Relaxed structures: Pnma CaTiO3(001) on P21/c SrNb2O6(010)

2 cells of CaTiO3(001) on 1 of SrNb2O6(010), with [010] along [100]; the film is strained by +1.3% and +0.7% in the plane and −0.6% along its normal. The learned potential PET-MAD placed the film on the substrate, for up to three pairs of terminations. DFT then relaxed up to 6 Å on each side of the interface, with the rest of the substrate held and the rest of the film rigid, and the same atoms of each slab alone.

The interface (28 Ca, 28 Nb, 168 O, 14 Sr and 28 Ti atoms), relaxed in r2SCAN+rVV10:
266
Lattice="7.6884 0 0 0.068 11.0025 0 0 0 51.2" pbc="T T F"
O 0.099 0.201 6.743
O 3.734 0.201 6.747
O 5.832 9.204 7.089
O 0.255 3.302 7.19
O 3.609 3.3 7.177
O 1.987 9.255 7.631
Nb 4.014 9.541 7.74
Nb 7.737 9.536 7.745
Nb 0.029 1.71 7.96
Nb 3.827 1.713 7.957
Sr 5.801 6.055 7.967
O 5.772 1.583 8.069
Sr 1.95 4.874 8.208
O 4.091 7.686 8.537
O 7.527 7.682 8.533
O 1.931 1.407 8.55
O 4.181 10.475 9.267
O 7.539 10.477 9.265
O 4.127 5.146 9.426
O 7.457 5.14 9.434
O 1.95 6.826 9.924
O 4.099 2.285 9.956
O 7.466 2.269 9.964
O 1.949 3.935 10.546
Nb 3.752 7.103 10.457
Nb 7.729 7.112 10.478
Sr 2.001 10.733 10.522
O 5.804 7.087 10.643
Sr 5.778 0.515 10.846
Nb 0.078 3.896 10.852
Nb 4.008 3.913 10.879
O 0.438 8.676 11.443
O 5.802 4.04 11.471
O 3.497 8.668 11.46
O 0.259 5.815 11.892
O 3.66 5.803 11.892
O 0.265 0.287 12.26
O 3.586 0.286 12.254
O 0.396 3.179 12.727
O 3.467 3.17 12.697
O 5.842 9.581 12.686
O 5.764 1.617 13.297
Sr 5.804 5.926 13.284
Nb 0.148 9.415 13.328
Nb 4.077 9.429 13.289
Nb 7.609 1.587 13.635
Nb 3.679 1.573 13.674
Sr 1.952 5.076 13.68
O 1.992 9.386 13.667
O 7.36 7.824 14.237
O 1.915 1.422 14.277
O 4.289 7.832 14.266
O 4.171 10.717 14.709
O 7.491 10.716 14.704
O 4.137 5.216 15.047
O 7.457 5.214 15.053
O 4.255 2.331 15.491
O 7.326 2.322 15.52
O 1.949 6.923 15.479
O 1.958 3.885 16.09
Nb 3.713 7.074 16.082
Nb 7.643 7.088 16.122
Sr 1.986 10.578 16.077
Nb 0.114 3.914 16.428
Sr 5.77 0.425 16.473
Nb 4.043 3.928 16.468
O 5.798 7.118 16.46
O 0.43 8.68 17.03
O 5.808 4.079 17.07
O 3.501 8.671 17.059
O 0.299 5.788 17.497
O 3.62 5.787 17.502
O 0.265 0.287 17.846
O 3.586 0.286 17.84
O 0.396 3.179 18.313
O 3.467 3.17 18.284
O 5.842 9.581 18.273
O 5.764 1.617 18.883
Sr 5.804 5.926 18.87
Nb 0.148 9.415 18.915
Nb 4.077 9.429 18.875
Nb 7.609 1.587 19.221
Nb 3.679 1.573 19.261
Sr 1.952 5.076 19.266
O 1.992 9.386 19.253
O 7.36 7.824 19.823
O 1.915 1.422 19.863
O 4.289 7.832 19.852
O 4.171 10.717 20.295
O 7.491 10.716 20.29
O 4.11 5.275 20.564
O 7.476 5.272 20.576
O 4.274 2.267 21.087
O 7.328 2.263 21.124
O 1.947 7.021 21.097
O 1.967 3.889 21.526
Nb 3.731 7.09 21.671
Nb 7.632 7.097 21.712
Sr 1.974 10.49 21.746
Nb 0.121 3.92 21.892
Nb 4.067 3.934 21.93
O 5.797 7.158 22.03
Sr 5.753 0.071 22.154
O 5.828 4.163 22.472
O 0.377 8.631 22.776
O 3.547 8.624 22.781
O 0.301 5.787 23.038
O 3.652 5.792 23.044
O 0.283 0.094 23.711
O 3.542 0.092 23.685
O 3.522 3.355 23.73
O 0.342 3.351 23.764
O 5.761 1.724 24.076
O 5.814 9.412 24.244
Nb 3.732 1.696 24.609
Nb 7.621 1.704 24.587
Sr 5.824 5.589 24.561
Nb 7.707 9.042 24.742
Sr 1.971 5.196 24.762
Nb 3.943 9.03 24.752
O 1.971 8.972 25.058
O 1.914 1.906 25.177
O 4.274 7.409 25.539
O 7.353 7.428 25.539
O 4.051 4.575 26.348
O 7.566 4.569 26.35
O 4.298 1.717 26.372
O 7.281 1.787 26.413
O 4.113 9.93 26.475
O 7.518 9.956 26.474
O 1.957 6.197 27.129
Ca 1.815 2.852 27.326
O 1.942 0.39 27.473
Ca 5.704 3.157 27.498
Ca 1.939 8.851 27.497
Ti 0.063 5.865 27.584
Ti 3.814 5.877 27.574
Ca 5.795 8.495 27.573
Ti 3.763 0.396 27.748
Ti 7.542 0.379 27.79
O 5.802 6.134 27.818
O 5.763 0.423 28.197
O 0.244 7.667 28.611
O 3.68 7.693 28.599
O 0.327 2.018 28.832
O 3.521 2.091 28.771
O 0.289 4.852 29.099
O 3.613 4.89 29.111
O 0.353 10.294 29.251
O 3.63 10.329 29.282
O 5.783 3.369 29.834
O 5.812 8.771 29.92
Ca 1.888 0.705 30.228
Ca 5.769 5.745 30.248
Ca 1.932 6.116 30.248
Ti 3.853 8.643 30.239
Ti 7.715 8.634 30.238
Ti 3.802 3.187 30.285
Ti 7.631 3.179 30.28
Ca 5.724 0.113 30.457
O 1.934 3.188 30.683
O 1.963 8.502 30.652
O 7.424 7.062 31.348
O 4.138 1.635 31.382
O 7.357 1.632 31.395
O 4.162 7.074 31.353
O 4.166 4.368 31.81
O 7.39 4.359 31.817
O 7.436 9.846 31.847
O 4.182 9.845 31.852
O 1.902 0.326 32.533
O 1.936 5.827 32.533
Ti 3.824 0.438 32.93
Ti 7.668 0.439 32.93
Ca 5.758 2.952 32.879
Ti 3.858 5.939 32.93
Ti 7.702 5.94 32.93
Ca 5.792 8.454 32.879
Ca 1.922 3.427 32.982
Ca 1.956 8.929 32.982
O 5.745 0.548 33.325
O 5.779 6.05 33.325
O 0.289 2.04 34.036
O 3.53 2.031 34.042
O 0.323 7.541 34.036
O 3.564 7.532 34.042
O 0.307 4.79 34.487
O 3.552 4.782 34.482
O 0.342 10.291 34.487
O 3.586 10.283 34.482
O 5.761 3.296 35.199
O 5.795 8.797 35.199
Ca 1.907 0.676 35.544
Ca 1.941 6.177 35.544
Ca 5.743 0.201 35.646
Ti 3.841 3.189 35.595
Ti 7.685 3.189 35.595
Ca 5.777 5.703 35.646
Ti 3.875 8.69 35.595
Ti 7.719 8.691 35.595
O 1.919 3.08 35.991
O 1.953 8.581 35.991
O 4.129 1.595 36.706
O 7.374 1.588 36.701
O 4.163 7.096 36.706
O 7.408 7.09 36.701
O 4.145 4.347 37.145
O 4.179 9.848 37.145
O 7.386 4.341 37.151
O 7.42 9.842 37.151
O 1.902 0.326 37.862
O 1.936 5.827 37.862
Ca 5.758 2.952 38.207
Ca 5.792 8.454 38.207
Ti 3.824 0.438 38.259
Ti 7.668 0.439 38.258
Ca 1.922 3.427 38.311
Ti 3.858 5.939 38.259
Ti 7.702 5.94 38.258
Ca 1.956 8.929 38.311
O 5.745 0.548 38.653
O 5.779 6.05 38.653
O 0.289 2.04 39.364
O 3.53 2.031 39.37
O 0.323 7.541 39.364
O 3.564 7.532 39.37
O 0.312 4.788 39.818
O 3.542 4.781 39.814
O 0.346 10.289 39.818
O 3.576 10.282 39.814
O 5.761 3.314 40.55
O 5.795 8.815 40.55
Ca 5.748 0.215 40.941
Ca 1.907 0.705 40.858
Ti 7.694 3.263 40.949
Ca 5.782 5.716 40.941
Ca 1.941 6.206 40.858
Ti 7.728 8.764 40.949
Ti 3.844 3.262 40.951
Ti 3.878 8.764 40.951
O 1.915 3.04 41.308
O 1.949 8.542 41.308
O 4.075 1.49 41.933
O 7.429 1.492 41.93
O 4.109 6.991 41.933
O 7.463 6.993 41.93
O 4.036 4.262 42.511
O 7.491 4.265 42.511
O 4.07 9.763 42.511
O 7.525 9.766 42.511
O 1.898 0.271 43.534
O 1.932 5.772 43.534
Ti 3.872 0.726 43.56
Ti 7.627 0.724 43.556
Ca 1.915 3.396 43.584
Ti 3.905 6.227 43.56
Ti 7.661 6.226 43.556
Ca 1.948 8.898 43.584
Ca 5.761 3.345 43.79
Ca 5.795 8.846 43.79
O 5.742 0.257 43.97
O 5.776 5.758 43.97
O 0.048 2.209 44.484
O 3.765 2.213 44.485
O 0.082 7.71 44.484
O 3.799 7.714 44.485

The strained slab of Pnma CaTiO3(001) alone (28 Ca, 84 O and 28 Ti atoms), relaxed in r2SCAN+rVV10:
140
Lattice="7.6884 0 0 0.068 11.0025 0 0 0 32" pbc="T T F"
O 3.916 4.213 7.112
O 7.637 4.215 7.111
O 3.95 9.714 7.112
O 7.671 9.717 7.111
O 1.906 0.666 7.645
O 1.94 6.167 7.645
Ca 1.921 3.075 7.814
Ca 1.955 8.576 7.814
Ti 0.021 0.194 8.045
Ti 3.776 0.194 8.043
Ca 5.768 3.019 8.022
Ti 0.056 5.695 8.045
Ti 3.811 5.695 8.043
Ca 5.802 8.52 8.022
O 5.75 0.634 8.079
O 5.784 6.135 8.08
O 0.179 2.153 9.078
O 3.654 2.153 9.078
O 0.213 7.654 9.078
O 3.688 7.654 9.078
O 0.254 4.921 9.668
O 3.603 4.922 9.666
O 0.287 10.422 9.668
O 3.636 10.424 9.666
O 5.765 3.38 10.294
O 5.798 8.881 10.294
Ca 5.743 0.206 10.732
Ca 1.9 0.706 10.652
Ti 3.845 3.149 10.652
Ti 7.679 3.15 10.655
Ca 5.777 5.707 10.732
Ca 1.934 6.207 10.652
Ti 3.881 8.65 10.652
Ti 7.714 8.651 10.656
O 1.918 3.097 11.037
O 1.952 8.598 11.037
O 4.138 1.622 11.767
O 7.367 1.619 11.764
O 4.172 7.123 11.767
O 7.401 7.121 11.764
O 4.148 4.371 12.241
O 7.393 4.37 12.245
O 4.182 9.872 12.241
O 7.427 9.871 12.245
O 1.902 0.334 12.935
O 1.936 5.835 12.935
Ti 3.824 0.446 13.332
Ti 7.668 0.446 13.332
Ca 5.758 2.96 13.28
Ti 3.858 5.947 13.332
Ti 7.702 5.948 13.332
Ca 5.792 8.461 13.28
Ca 1.922 3.435 13.384
Ca 1.956 8.936 13.384
O 5.744 0.556 13.727
O 5.778 6.057 13.727
O 0.289 2.048 14.437
O 3.53 2.038 14.444
O 0.323 7.549 14.437
O 3.564 7.54 14.444
O 0.307 4.797 14.889
O 3.552 4.789 14.884
O 0.341 10.298 14.889
O 3.586 10.29 14.884
O 5.761 3.303 15.601
O 5.795 8.804 15.601
Ca 1.906 0.683 15.946
Ca 1.94 6.184 15.946
Ca 5.742 0.209 16.048
Ti 3.84 3.196 15.997
Ti 7.685 3.197 15.996
Ca 5.776 5.71 16.048
Ti 3.875 8.697 15.997
Ti 7.719 8.698 15.996
O 1.919 3.087 16.392
O 1.953 8.589 16.392
O 4.128 1.602 17.108
O 7.374 1.596 17.102
O 4.163 7.103 17.108
O 7.408 7.097 17.102
O 4.145 4.354 17.547
O 4.179 9.855 17.547
O 7.386 4.348 17.552
O 7.42 9.85 17.552
O 1.902 0.334 18.263
O 1.936 5.835 18.263
Ca 5.758 2.96 18.609
Ca 5.792 8.461 18.609
Ti 3.824 0.446 18.66
Ti 7.668 0.446 18.66
Ca 1.922 3.435 18.712
Ti 3.858 5.947 18.66
Ti 7.702 5.948 18.66
Ca 1.956 8.936 18.712
O 5.744 0.556 19.055
O 5.778 6.057 19.055
O 0.289 2.048 19.765
O 3.53 2.038 19.772
O 0.323 7.549 19.765
O 3.564 7.54 19.772
O 0.311 4.795 20.219
O 3.542 4.788 20.215
O 0.346 10.297 20.219
O 3.576 10.29 20.215
O 5.761 3.321 20.952
O 5.795 8.823 20.952
Ca 5.748 0.222 21.342
Ca 1.907 0.712 21.259
Ca 5.782 5.723 21.342
Ca 1.941 6.213 21.259
Ti 3.844 3.27 21.352
Ti 7.694 3.27 21.35
Ti 3.878 8.771 21.352
Ti 7.728 8.772 21.35
O 1.914 3.048 21.71
O 1.949 8.549 21.71
O 4.075 1.497 22.334
O 7.429 1.499 22.332
O 4.109 6.999 22.334
O 7.463 7 22.332
O 4.036 4.269 22.912
O 7.491 4.272 22.913
O 4.07 9.771 22.912
O 7.525 9.773 22.913
O 1.898 0.278 23.935
O 1.932 5.779 23.935
Ti 3.871 0.733 23.962
Ti 7.627 0.732 23.958
Ca 1.914 3.404 23.986
Ti 3.905 6.234 23.962
Ti 7.661 6.233 23.958
Ca 1.948 8.905 23.986
Ca 5.761 3.352 24.191
Ca 5.795 8.854 24.191
O 5.741 0.265 24.372
O 5.775 5.766 24.372
O 0.048 2.216 24.886
O 3.765 2.22 24.886
O 0.082 7.718 24.886
O 3.799 7.721 24.886
